Relaxed structures: R-3c Al2O3(0001) on R-3c IrF3(0001)

2 cells of Al2O3(0001) on 2 of IrF3(0001), with [1-210] along [1-210]; the film is strained by +2.9% and +2.9% in the plane and −1.3% along its normal. The learned potential PET-MAD placed the film on the substrate, for up to three pairs of terminations. DFT then relaxed up to 6 Å on each side of the interface, with the rest of the substrate held and the rest of the film rigid, and the same atoms of each slab alone.

The strained slab of R-3c Al2O3(0001) alone (32 Al and 48 O atoms), relaxed in r2SCAN+rVV10:
80
Lattice="4.8882 0 0 0 8.4665 0 0 0 28.8" pbc="T T F"
O 3.407 0.024 6.938
O 0.81 1.441 6.938
Al 2.518 1.482 6.875
O 3.337 2.981 6.938
O 0.964 4.256 6.938
Al 0.074 5.715 6.875
O 3.255 5.675 6.939
O 0.893 7.214 6.938
Al 0.074 2.893 7.762
Al 2.519 7.126 7.762
Al 0.074 0.07 8.039
Al 2.519 4.304 8.039
O 4.194 1.587 9.045
O 1.589 2.881 9.044
O 4.216 4.211 9.045
O 1.751 5.82 9.045
O 4.033 7.113 9.044
O 1.772 8.445 9.044
Al 2.518 1.482 9.917
Al 0.074 5.715 9.917
Al 0.074 2.893 10.373
Al 2.518 7.126 10.373
O 3.263 0.19 11.204
O 1.03 1.481 11.202
O 3.262 2.774 11.202
O 0.819 4.423 11.204
O 3.474 5.715 11.202
O 0.818 7.007 11.202
Al 0.074 0.072 12.012
Al 2.518 4.305 12.012
Al 2.518 1.482 12.526
Al 0.074 5.715 12.526
O 1.563 0.07 13.334
O 4.219 1.364 13.333
O 1.773 3.012 13.336
O 4.007 4.304 13.334
O 1.774 5.597 13.333
O 4.217 7.245 13.336
Al 0.073 2.893 14.144
Al 2.517 7.127 14.144
Al 0.074 0.07 14.657
Al 2.518 4.303 14.657
O 0.819 1.601 15.467
O 3.474 2.892 15.466
O 0.818 4.185 15.465
O 3.263 5.834 15.467
O 1.03 7.126 15.466
O 3.262 8.418 15.465
Al 2.518 1.483 16.275
Al 0.074 5.716 16.275
Al 0.074 2.893 16.789
Al 2.518 7.126 16.789
O 1.773 0.19 17.599
O 4.007 1.482 17.597
O 1.774 2.775 17.596
O 4.217 4.423 17.599
O 1.563 5.715 17.597
O 4.219 7.008 17.596
Al 0.074 0.071 18.419
Al 2.518 4.304 18.419
Al 2.517 1.481 18.889
Al 0.073 5.714 18.889
O 3.446 0.081 19.754
O 0.839 1.379 19.755
O 3.265 2.986 19.754
O 1.002 4.314 19.754
O 3.283 5.612 19.755
O 0.821 7.219 19.754
Al 0.072 2.894 20.748
Al 2.516 7.127 20.748
Al 0.072 0.07 21.028
Al 2.516 4.304 21.028
O 4.221 1.522 21.86
O 1.628 2.938 21.86
O 4.142 4.217 21.858
O 1.777 5.756 21.86
O 4.072 7.172 21.86
O 1.698 8.45 21.858
Al 2.515 1.481 21.991
Al 0.071 5.714 21.991

The interface (32 Al, 48 F, 16 Ir and 48 O atoms), relaxed in r2SCAN+rVV10:
144
Lattice="4.8882 0 0 0 8.4665 0 0 0 48" pbc="T T F"
F 0.985 0.244 6.928
F 1.839 3.008 7.056
Ir 0.125 2.086 7.185
F 3.359 0.984 7.296
F 4.171 3.898 7.376
F 1.792 5.57 7.376
F 3.893 6.98 7.561
Ir 2.514 4.221 8.482
Ir 4.641 8.421 8.486
F 0.835 4.272 9.605
F 0.78 7.122 9.624
F 3.284 2.744 9.677
F 0.733 1.344 9.792
F 3.208 5.597 9.763
F 3.212 8.319 9.848
Ir 0.009 5.655 10.833
Ir 2.426 1.391 10.88
F 1.579 0 12.011
F 4.099 1.367 12.011
F 1.655 2.866 12.011
F 4.023 4.233 12.011
F 1.655 5.601 12.011
F 4.099 7.099 12.011
Ir 0 2.822 13.145
Ir 2.444 7.056 13.145
F 3.234 0.044 14.278
F 0.865 1.411 14.278
F 3.234 2.778 14.278
F 0.789 4.277 14.278
F 3.309 5.644 14.278
F 0.789 7.012 14.278
Ir 0 0 15.412
Ir 2.444 4.233 15.412
F 4.099 1.455 16.546
F 1.579 2.822 16.546
F 4.099 4.19 16.546
F 1.655 5.688 16.546
F 4.023 7.056 16.546
F 1.655 8.423 16.546
Ir 2.444 1.411 17.679
Ir 0 5.644 17.679
F 0.796 1.365 18.804
F 3.242 2.872 18.792
F 3.237 5.622 18.838
F 3.267 8.409 18.782
F 0.877 4.285 18.855
F 0.794 7.073 18.856
Ir 0.01 2.83 19.918
Ir 2.442 7.05 20.017
F 4.054 1.304 20.91
F 1.702 2.831 21.003
F 4.061 4.285 21.023
F 1.652 0.06 21.143
F 4.079 7.021 21.183
F 1.644 5.71 21.309
Ir 4.86 0.065 22.248
Ir 2.504 4.16 22.297
F 3.344 2.658 23.31
F 0.773 1.52 23.383
F 3.205 8.406 23.372
F 1.219 4.073 23.829
F 3.256 5.252 23.788
F 0.579 7.462 23.855
Ir 2.432 1.368 24.593
Al 2.421 4.385 25.254
Al 0.031 8.163 25.41
O 4.045 1.257 25.829
O 1.687 0.072 26
O 1.702 2.683 25.964
O 4.029 4.157 26.016
O 1.504 5.658 26.03
O 4.004 6.88 26.061
Al 4.834 2.754 26.767
Al 2.42 6.944 26.892
Al 4.833 5.524 27.067
Al 2.356 1.338 27.383
O 0.665 1.438 28.086
O 3.341 2.696 28.119
O 0.704 4.007 28.072
O 3.158 5.681 28.146
O 0.905 7.005 28.096
O 3.131 8.301 28.136
Al 2.39 4.164 28.906
Al 4.828 8.36 28.942
Al 4.828 2.745 29.435
Al 2.384 6.956 29.459
O 4.085 1.204 30.25
O 1.642 2.853 30.247
O 3.874 4.146 30.248
O 1.641 5.437 30.25
O 4.086 7.086 30.247
O 1.43 8.379 30.248
Al 2.385 1.322 31.057
Al 4.829 5.555 31.057
Al 2.386 4.145 31.571
Al 4.83 8.378 31.571
O 3.129 0.03 32.378
O 0.897 1.323 32.379
O 3.131 2.615 32.381
O 0.685 4.263 32.378
O 3.341 5.556 32.379
O 0.687 6.848 32.381
Al 4.83 2.733 33.189
Al 2.386 6.967 33.189
Al 2.386 1.323 33.702
Al 4.83 5.557 33.702
O 4.086 1.442 34.51
O 1.43 2.735 34.511
O 4.085 4.026 34.513
O 1.642 5.675 34.51
O 3.874 6.968 34.511
O 1.641 8.26 34.513
Al 2.385 4.144 35.321
Al 4.829 8.377 35.321
Al 4.83 2.734 35.834
Al 2.386 6.967 35.834
O 0.687 1.204 36.645
O 3.129 2.852 36.642
O 0.897 4.145 36.643
O 3.131 5.437 36.645
O 0.685 7.085 36.642
O 3.341 8.379 36.643
Al 2.386 1.323 37.465
Al 4.83 5.556 37.465
Al 2.387 4.146 37.934
Al 4.831 8.379 37.934
O 1.62 0.015 38.8
O 3.902 1.312 38.799
O 1.639 2.641 38.8
O 4.064 4.248 38.8
O 1.458 5.546 38.799
O 4.083 6.874 38.8
Al 4.832 2.733 39.794
Al 2.388 6.966 39.794
Al 2.387 1.323 40.073
Al 4.832 5.557 40.073
O 0.762 1.41 40.904
O 3.276 2.688 40.906
O 0.683 4.104 40.905
O 3.206 5.644 40.904
O 0.832 6.922 40.906
O 3.127 8.338 40.905
Al 2.388 4.146 41.037
Al 4.833 8.379 41.037
